Relaxed point defects in Hf9Re4B (P63/mmc)

Each is one defect in a periodic cell, named by the atoms that it adds and removes. Nearby atoms may have rearranged, and its site needn't be the most stable one. Unless it was free, the lattice is the bulk crystal's, which may come from another functional.

One interstitial O atom (B2Hf18ORe8), relaxed in r2SCAN with the lattice free:
29
Lattice="8.4234 0 0 -4.2117 -7.2949 0 0 0 -8.5285" pbc="T T T"
Re -4.183 -7.28 -8.516
Hf 4.241 -4.352 -8.058
Hf 2.564 -1.448 -8.058
Hf 5.917 -1.448 -8.058
Hf 0.029 -6.683 -6.385
Re -2.799 -6.481 -6.391
Re 2.857 -6.481 -6.391
Hf -1.56 -3.931 -6.385
Hf 1.618 -3.931 -6.385
B 4.241 -2.416 -6.438
Re 0.029 -1.583 -6.391
Hf 4.241 -4.343 -4.726
Hf 2.572 -1.453 -4.726
Hf 5.909 -1.453 -4.726
Re -4.183 -7.28 -4.256
Hf -1.649 -5.817 -3.776
Hf 1.707 -5.817 -3.776
Hf 0.029 -2.91 -3.776
O 4.241 -2.416 -3.426
Re 4.241 -5.686 -2.118
B 0.029 -4.848 -2.11
Hf 2.663 -3.327 -2.143
Hf 5.818 -3.327 -2.143
Re 1.409 -0.781 -2.118
Re 7.072 -0.781 -2.118
Hf 4.241 -0.595 -2.143
Hf -1.645 -5.814 -0.462
Hf 1.703 -5.814 -0.462
Hf 0.029 -2.915 -0.462
